Relaxed structures: I4/m Nb21S8(110) on P63/mmc C(0001)

2 cells of Nb21S8(110) on 15 of C(0001), with [001] along [5-4-10]; the film is strained by +2.9% and −4.6% in the plane and +1.0% along its normal. The learned potential PET-MAD placed the film on the substrate, for up to three pairs of terminations. DFT then relaxed up to 6 Å on each side of the interface, with the rest of the substrate held and the rest of the film rigid, and the same atoms of each slab alone.

The interface (120 C, 42 Nb and 16 S atoms), relaxed in r2SCAN+rVV10:
178
Lattice="-1.228 6.3809 0 -12.28 0 0 0 0 38.4" pbc="T T F"
C -12.299 1.413 7.398
C -9.843 1.413 7.398
C -7.387 1.413 7.398
C -4.931 1.413 7.398
C -2.475 1.413 7.398
C -11.071 2.122 7.398
C -8.615 2.122 7.398
C -6.159 2.122 7.398
C -3.703 2.122 7.398
C -1.247 2.122 7.398
C -11.071 3.541 7.398
C -8.615 3.541 7.398
C -6.159 3.541 7.398
C -3.703 3.541 7.398
C -1.247 3.541 7.398
C -12.299 4.249 7.398
C -9.843 4.249 7.398
C -7.387 4.249 7.398
C -4.931 4.249 7.398
C -2.475 4.249 7.398
C -12.299 5.668 7.398
C -9.843 5.668 7.398
C -7.387 5.668 7.398
C -4.931 5.668 7.398
C -2.475 5.668 7.398
C -11.071 6.376 7.398
C -8.615 6.376 7.398
C -6.159 6.376 7.398
C -3.703 6.376 7.398
C -1.247 6.376 7.398
C -11.058 0.707 10.902
C -8.602 0.707 10.902
C -6.146 0.707 10.902
C -3.69 0.707 10.902
C -1.234 0.707 10.902
C -11.058 2.125 10.902
C -8.602 2.125 10.902
C -6.146 2.125 10.902
C -3.69 2.125 10.902
C -1.234 2.125 10.902
C -12.286 2.834 10.902
C -9.83 2.834 10.902
C -7.374 2.834 10.902
C -4.918 2.834 10.902
C -2.462 2.834 10.902
C -12.286 4.252 10.902
C -9.83 4.252 10.902
C -7.374 4.252 10.902
C -4.918 4.252 10.902
C -2.462 4.252 10.902
C -11.058 4.961 10.902
C -8.602 4.961 10.902
C -6.146 4.961 10.902
C -3.69 4.961 10.902
C -1.234 4.961 10.902
C -11.058 6.379 10.902
C -8.602 6.379 10.902
C -6.146 6.379 10.902
C -3.69 6.379 10.902
C -1.234 6.379 10.902
C -4.94 0.037 14.22
C -2.484 0.037 14.168
C -0.027 0.037 14.212
C -12.308 1.454 14.221
C -4.938 1.455 14.211
C -2.482 1.454 14.17
C -3.711 2.164 14.178
C -1.256 2.165 14.189
C -6.167 3.584 14.241
C -3.71 3.582 14.172
C -1.254 3.582 14.196
C -12.307 4.291 14.244
C -4.939 4.29 14.192
C -2.483 4.292 14.174
C -4.94 5.708 14.185
C -2.482 5.709 14.176
C -9.852 0.037 14.296
C -7.395 0.039 14.308
C -9.851 1.455 14.301
C -7.393 1.457 14.301
C -11.081 2.163 14.268
C -8.623 2.164 14.315
C -6.165 2.167 14.255
C -11.08 3.58 14.281
C -8.623 3.582 14.315
C -9.853 4.291 14.312
C -7.396 4.292 14.284
C -12.307 5.708 14.252
C -9.85 5.709 14.316
C -7.395 5.71 14.273
C -4.811 0.054 17.407
C -2.337 0.051 17.383
C -3.57 0.766 17.379
C -1.117 0.759 17.444
C -3.555 2.181 17.377
C -4.797 2.897 17.415
C -2.34 2.89 17.398
C -4.796 4.311 17.362
C -2.339 4.314 17.417
C -3.557 5.023 17.357
C -12.179 0.054 17.512
C -1.115 2.185 17.453
C -12.182 2.896 17.549
C -6.027 5.016 17.504
C -1.121 5.028 17.52
C -10.95 0.774 17.623
C -6.029 0.761 17.611
C -10.95 2.183 17.629
C -6.023 2.182 17.62
C -12.169 4.312 17.625
C -10.931 5.022 17.704
C -9.712 0.067 17.815
C -9.729 2.894 17.886
C -7.225 2.892 17.938
C -9.716 4.327 17.928
C -7.228 4.314 17.86
C -7.213 0.063 18.021
C -8.485 0.772 18.006
C -8.493 2.185 18.037
C -8.468 5.026 18.044
Nb -5.605 3.752 19.541
Nb -4.838 0.616 19.648
Nb -10.154 1.493 19.793
Nb -11.012 4.649 19.963
Nb -7.908 5.155 20.524
Nb -7.306 1.933 20.736
S -12.686 6.103 21.122
Nb -1.372 0.98 21.164
S -12.073 2.857 21.158
Nb -1.958 4.19 21.187
Nb -4.053 2.329 21.594
Nb -4.671 5.489 21.575
Nb -8.924 0.043 21.958
Nb -9.548 3.259 21.954
Nb -5.792 0.465 22.717
Nb -6.415 3.66 22.718
Nb -11.339 1.362 23.077
Nb -11.953 4.572 23.096
S -3.187 0.803 23.326
S -3.807 4.003 23.342
Nb -1.59 2.68 23.744
Nb -2.22 5.873 23.747
Nb -8.067 1.808 23.869
Nb -8.68 4.991 23.863
Nb -4.811 2.215 24.825
Nb -5.426 5.406 24.816
Nb -10.47 3.092 25.249
Nb -11.084 6.282 25.249
Nb -6.555 0.395 25.927
Nb -7.169 3.586 25.927
S -2.635 2.525 25.953
S -3.249 5.715 25.953
Nb -0.405 1.25 26.091
Nb -1.019 4.44 26.091
S -8.618 1.72 26.432
S -9.232 4.911 26.432
Nb -3.66 0.714 27.368
Nb -4.274 3.904 27.368
S -11.648 3.119 27.458
S -12.262 6.31 27.458
Nb -8.726 0.082 28.344
Nb -6.417 1.978 28.262
Nb -9.34 3.272 28.344
Nb -7.031 5.168 28.262
Nb -1.757 2.669 28.405
Nb -2.371 5.86 28.405
S -4.224 2.242 29.348
S -4.838 5.432 29.348
Nb -11.462 1.515 29.394
Nb -12.076 4.705 29.394
S -6.827 0.235 30.07
S -7.441 3.426 30.07
Nb -2.288 0.932 30.287
Nb -2.902 4.122 30.287
Nb -8.983 1.507 30.482
Nb -9.597 4.698 30.482
S -0.765 2.871 30.872
S -1.379 6.061 30.872

The strained slab of I4/m Nb21S8(110) alone (42 Nb and 16 S atoms), relaxed in r2SCAN+rVV10:
58
Lattice="-1.228 6.3809 0 -12.28 0 0 0 0 25.6" pbc="T T F"
Nb -4.898 0.515 7.133
Nb -5.514 3.705 7.133
Nb -9.902 1.744 7.568
Nb -10.515 4.932 7.568
Nb -7.116 1.839 8.224
Nb -7.731 5.03 8.224
S -11.889 2.997 8.516
S -12.503 6.187 8.514
Nb -1.179 1.079 8.835
Nb -1.793 4.269 8.836
Nb -4.005 2.297 8.969
Nb -4.62 5.487 8.969
Nb -8.811 0.103 9.567
Nb -9.425 3.294 9.567
Nb -5.656 0.457 10.257
Nb -6.27 3.647 10.258
Nb -11.257 1.429 10.622
Nb -11.87 4.619 10.622
S -3.049 0.822 10.771
S -3.663 4.013 10.772
Nb -1.493 2.709 11.296
Nb -2.107 5.899 11.296
Nb -7.927 1.816 11.465
Nb -8.541 5.007 11.465
Nb -4.693 2.23 12.306
Nb -5.307 5.42 12.306
Nb -10.377 3.112 12.803
Nb -10.991 6.303 12.803
Nb -6.462 0.416 13.481
S -2.542 2.545 13.507
Nb -7.076 3.606 13.481
S -3.156 5.736 13.507
Nb -0.312 1.271 13.646
Nb -0.926 4.461 13.646
S -8.524 1.741 13.986
S -9.138 4.931 13.986
Nb -3.567 0.734 14.922
Nb -4.181 3.925 14.922
S -11.555 3.14 15.012
S -12.169 6.33 15.012
Nb -6.323 1.999 15.816
Nb -6.937 5.189 15.816
Nb -8.632 0.103 15.898
Nb -9.246 3.293 15.898
Nb -1.664 2.69 15.959
Nb -2.278 5.88 15.959
Nb -11.369 1.536 16.948
S -4.13 2.263 16.902
Nb -11.983 4.726 16.948
S -4.744 5.453 16.902
S -6.734 0.256 17.624
S -7.348 3.446 17.624
Nb -2.195 0.953 17.841
Nb -2.809 4.143 17.841
Nb -8.89 1.528 18.036
Nb -9.504 4.718 18.036
S -0.671 2.891 18.426
S -1.286 6.082 18.426

The interface (120 C, 42 Nb and 16 S atoms), relaxed in r2SCAN+rVV10:
178
Lattice="-1.228 6.3809 0 -12.28 0 0 0 0 38.4" pbc="T T F"
C -12.299 1.413 7.09
C -9.843 1.413 7.09
C -7.387 1.413 7.09
C -4.931 1.413 7.09
C -2.475 1.413 7.09
C -11.071 2.122 7.09
C -8.615 2.122 7.09
C -6.159 2.122 7.09
C -3.703 2.122 7.09
C -1.247 2.122 7.09
C -11.071 3.541 7.09
C -8.615 3.541 7.09
C -6.159 3.541 7.09
C -3.703 3.541 7.09
C -1.247 3.541 7.09
C -12.299 4.249 7.09
C -9.843 4.249 7.09
C -7.387 4.249 7.09
C -4.931 4.249 7.09
C -2.475 4.249 7.09
C -12.299 5.668 7.09
C -9.843 5.668 7.09
C -7.387 5.668 7.09
C -4.931 5.668 7.09
C -2.475 5.668 7.09
C -11.071 6.376 7.09
C -8.615 6.376 7.09
C -6.159 6.376 7.09
C -3.703 6.376 7.09
C -1.247 6.376 7.09
C -11.058 0.707 10.594
C -8.602 0.707 10.594
C -6.146 0.707 10.594
C -3.69 0.707 10.594
C -1.234 0.707 10.594
C -11.058 2.125 10.594
C -8.602 2.125 10.594
C -6.146 2.125 10.594
C -3.69 2.125 10.594
C -1.234 2.125 10.594
C -12.286 2.834 10.594
C -9.83 2.834 10.594
C -7.374 2.834 10.594
C -4.918 2.834 10.594
C -2.462 2.834 10.594
C -12.286 4.252 10.594
C -9.83 4.252 10.594
C -7.374 4.252 10.594
C -4.918 4.252 10.594
C -2.462 4.252 10.594
C -11.058 4.961 10.594
C -8.602 4.961 10.594
C -6.146 4.961 10.594
C -3.69 4.961 10.594
C -1.234 4.961 10.594
C -11.058 6.379 10.594
C -8.602 6.379 10.594
C -6.146 6.379 10.594
C -3.69 6.379 10.594
C -1.234 6.379 10.594
C -9.744 1.399 13.891
C -7.291 1.398 13.865
C -4.831 1.399 13.927
C -10.97 2.111 13.929
C -8.518 2.11 13.861
C -6.061 2.105 13.893
C -10.973 3.529 13.922
C -8.511 3.526 13.862
C -6.057 3.523 13.903
C -9.742 4.232 13.875
C -7.285 4.234 13.873
C -4.831 4.235 13.947
C -9.743 5.649 13.872
C -7.287 5.651 13.881
C -10.969 6.363 13.899
C -8.517 6.361 13.863
C -6.062 6.363 13.919
C -12.196 1.399 13.976
C -2.374 1.401 13.991
C -3.605 2.106 13.969
C -1.144 2.109 13.994
C -3.603 3.524 13.975
C -1.149 3.527 13.99
C -12.202 4.237 13.959
C -2.378 4.237 13.996
C -12.196 5.655 13.951
C -4.832 5.654 13.956
C -2.375 5.654 13.994
C -13.427 6.363 13.984
C -3.604 6.363 13.988
C -8.269 0.704 17.027
C -8.262 2.122 17.006
C -9.498 4.251 17.047
C -9.495 2.83 17.058
C -7.037 2.825 17.116
C -8.268 4.96 17.073
C -8.268 6.378 17.075
C -5.809 0.698 17.215
C -10.705 2.123 17.244
C -5.81 2.118 17.239
C -7.044 4.247 17.183
C -10.71 4.965 17.189
C -10.722 6.378 17.158
C -10.711 0.71 17.337
C -5.816 4.954 17.303
C -5.809 6.372 17.316
C -3.359 0.7 17.418
C -3.362 2.116 17.433
C -11.925 2.837 17.414
C -4.579 2.824 17.351
C -4.584 4.248 17.365
C -11.928 4.252 17.4
C -3.367 4.957 17.43
C -11.934 0.001 17.523
C -0.895 0.694 17.548
C -0.881 2.122 17.541
C -2.124 2.83 17.497
C -2.133 4.244 17.473
C -13.17 4.95 17.535
C -3.361 6.369 17.479
Nb -0.848 3.578 19.619
S -8.913 2.334 19.867
S -9.492 5.538 19.881
Nb -0.083 0.406 19.985
Nb -6.771 1.08 20.393
Nb -7.384 4.234 20.38
S -2.192 1.679 20.537
S -2.811 4.876 20.512
Nb -10.554 3.731 21.22
Nb -9.841 0.525 21.326
S -5.373 2.947 21.278
S -6.006 6.13 21.278
Nb -12.566 1.904 22.242
Nb -13.171 5.082 22.2
Nb -7.944 2.509 22.295
Nb -8.537 5.682 22.298
Nb -3.223 3.175 22.365
Nb -3.854 6.357 22.39
Nb -5.392 1.283 23.249
S -10.289 2.099 23.188
S -10.897 5.24 23.187
Nb -6.006 4.46 23.259
S -0.343 0.236 24.12
S -0.991 3.433 24.113
Nb -8.63 0.73 24.572
Nb -9.233 3.93 24.601
Nb -2.427 1.572 24.656
S -7.012 2.651 24.7
Nb -3.046 4.771 24.656
S -7.623 5.852 24.698
Nb -11.436 2.061 25.372
Nb -12.05 5.252 25.372
Nb -4.822 2.933 25.847
Nb -5.436 6.124 25.847
Nb -0.919 0.172 26.675
Nb -1.533 3.362 26.675
Nb -7.965 2.474 27.017
Nb -8.579 5.665 27.017
S -5.719 1.176 27.385
S -6.333 4.366 27.385
Nb -9.918 0.551 27.462
Nb -10.532 3.741 27.462
Nb -3.134 1.534 27.902
Nb -3.748 4.725 27.902
Nb -12.255 1.895 28.592
Nb -12.869 5.086 28.592
Nb -5.384 2.886 29.161
Nb -5.998 6.077 29.161
Nb -7.426 0.944 29.346
S -9.609 2.225 29.316
Nb -8.04 4.134 29.346
S -10.223 5.415 29.316
Nb -1.63 0.138 29.961
Nb -2.244 3.328 29.961
Nb -10.927 0.326 30.442
Nb -11.541 3.516 30.442
Nb -3.855 1.52 30.999
Nb -4.469 4.71 30.999

The strained slab of I4/m Nb21S8(110) alone (42 Nb and 16 S atoms), relaxed in r2SCAN+rVV10:
58
Lattice="-1.228 6.3809 0 -12.28 0 0 0 0 25.6" pbc="T T F"
S -8.472 2.199 7.133
S -9.087 5.389 7.134
Nb -11.968 0.414 7.515
Nb -12.582 3.604 7.514
Nb -6.389 0.932 7.809
Nb -7.003 4.124 7.809
S -1.847 1.667 7.893
S -2.461 4.857 7.894
Nb -9.453 0.372 8.633
Nb -10.067 3.561 8.633
S -5.007 2.834 8.694
S -5.621 6.024 8.694
Nb -12.188 1.779 9.666
Nb -7.539 2.385 9.689
Nb -12.802 4.969 9.665
Nb -8.153 5.575 9.689
Nb -2.865 3.109 9.771
Nb -3.479 6.3 9.771
S -9.89 1.952 10.582
S -10.503 5.142 10.582
Nb -5.006 1.173 10.674
Nb -5.619 4.363 10.674
S -12.265 0.154 11.583
S -12.879 3.344 11.583
Nb -8.241 0.627 11.996
Nb -8.855 3.818 11.996
Nb -2.061 1.494 12.07
S -6.631 2.555 12.116
Nb -2.675 4.684 12.07
S -7.245 5.745 12.116
Nb -11.047 1.972 12.797
Nb -11.661 5.163 12.797
Nb -4.433 2.844 13.272
Nb -5.047 6.035 13.272
Nb -0.531 0.083 14.101
Nb -1.145 3.273 14.101
Nb -7.576 2.385 14.443
Nb -8.19 5.576 14.443
S -5.33 1.087 14.811
S -5.944 4.277 14.811
Nb -9.529 0.462 14.888
Nb -10.143 3.653 14.888
Nb -2.745 1.446 15.328
Nb -3.359 4.636 15.328
Nb -11.866 1.806 16.017
Nb -12.48 4.997 16.017
Nb -4.995 2.798 16.587
Nb -5.609 5.988 16.587
S -9.221 2.136 16.742
S -9.835 5.326 16.742
Nb -7.037 0.855 16.771
Nb -7.651 4.045 16.771
Nb -1.241 0.049 17.387
Nb -1.855 3.239 17.387
Nb -10.538 0.237 17.868
Nb -11.152 3.427 17.868
Nb -3.467 1.431 18.424
Nb -4.081 4.622 18.424
